Relaxed crystal structures

La2O2(CO3) (Imm2), relaxed in r2SCAN:
{"group": "Imm2", "cell": {"a": 3.749, "b": 4.545, "c": 13.834}, "sites": [["La", "2a", 0, 0, 0.34], ["La", "2a", 0, 0, 0.6658], ["O", "2b", 0, 0.5, 0.2596], ["O", "2b", 0, 0.5, 0.7405], ["C", "2a", 0, 0, 0.9936], ["O", "2a", 0, 0, 0.0867], ["O", "4d", 0, 0.2425, 0.9472]]}

CaLaNiN2 (Cmcm), relaxed in r2SCAN:
{"group": "Cmcm", "cell": {"a": 3.601, "b": 18.306, "c": 5.209}, "sites": [["La", "4c", 0, 0.2059, 0.75], ["Ca", "4c", 0, 0.0748, 0.25], ["Ni", "4c", 0.5, 0.059, 0.75], ["N", "4c", 0, 0.0612, 0.75], ["N", "4c", 0, 0.2103, 0.25]]}

CaLaNiN2 (Cmcm), no spin, relaxed in r2SCAN:
{"group": "Cmcm", "cell": {"a": 3.595, "b": 18.294, "c": 5.218}, "sites": [["La", "4c", 0, 0.2059, 0.75], ["Ca", "4c", 0, 0.0747, 0.25], ["Ni", "4c", 0.5, 0.0593, 0.75], ["N", "4c", 0, 0.0613, 0.75], ["N", "4c", 0, 0.2102, 0.25]]}

CaLa3Co3C3 (Imm2), relaxed in r2SCAN:
{"group": "Imm2", "cell": {"a": 3.63, "b": 3.825, "c": 29.475}, "sites": [["La", "2a", 0, 0, 0.0669], ["La", "2a", 0, 0, 0.9375], ["La", "2a", 0, 0, 0.8113], ["Ca", "2a", 0, 0, 0.1875], ["Co", "2a", 0, 0, 0.5009], ["Co", "2a", 0, 0, 0.6324], ["Co", "2a", 0, 0, 0.3684], ["C", "2b", 0, 0.5, 0.0013], ["C", "2b", 0, 0.5, 0.1324], ["C", "2b", 0, 0.5, 0.869]]}

CaLa3Co3C3 (Pmmm), relaxed in r2SCAN:
{"group": "Pmmm", "cell": {"a": 3.585, "b": 5.365, "c": 10.551}, "sites": [["Ca", "1a", 0, 0, 0], ["La", "1c", 0, 0, 0.5], ["La", "2r", 0, 0.5, 0.256], ["C", "1g", 0, 0.5, 0.5], ["C", "2q", 0, 0, 0.2383], ["Co", "1h", 0.5, 0.5, 0.5], ["Co", "2s", 0.5, 0, 0.2381]]}

SrLa3Co3C3 (Pmmm), relaxed in r2SCAN:
{"group": "Pmmm", "cell": {"a": 3.631, "b": 5.375, "c": 10.918}, "sites": [["Sr", "1a", 0, 0, 0], ["La", "1c", 0, 0, 0.5], ["La", "2r", 0, 0.5, 0.2613], ["C", "1g", 0, 0.5, 0.5], ["C", "2q", 0, 0, 0.2487], ["Co", "1h", 0.5, 0.5, 0.5], ["Co", "2s", 0.5, 0, 0.2504]]}

La3MgCo3C3 (Pmmm), relaxed in r2SCAN:
{"group": "Pmmm", "cell": {"a": 3.58, "b": 5.385, "c": 9.883}, "sites": [["Mg", "1a", 0, 0, 0], ["La", "1c", 0, 0, 0.5], ["La", "2r", 0, 0.5, 0.2426], ["C", "1g", 0, 0.5, 0.5], ["C", "2q", 0, 0, 0.2202], ["Co", "1h", 0.5, 0.5, 0.5], ["Co", "2s", 0.5, 0, 0.2158]]}

CaLa3Co3C3 (Amm2), relaxed in r2SCAN:
{"group": "Amm2", "cell": {"a": 3.621, "b": 10.58, "c": 10.79}, "sites": [["Ca", "2a", 0, 0, 0.2635], ["La", "2a", 0, 0, 0.7392], ["La", "4d", 0, 0.2562, -0.0039], ["C", "2a", 0, 0, 0.5005], ["C", "4d", 0, 0.2457, 0.2462], ["Co", "2b", 0.5, 0, 0.5028], ["Co", "4e", 0.5, 0.2476, 0.2472]]}
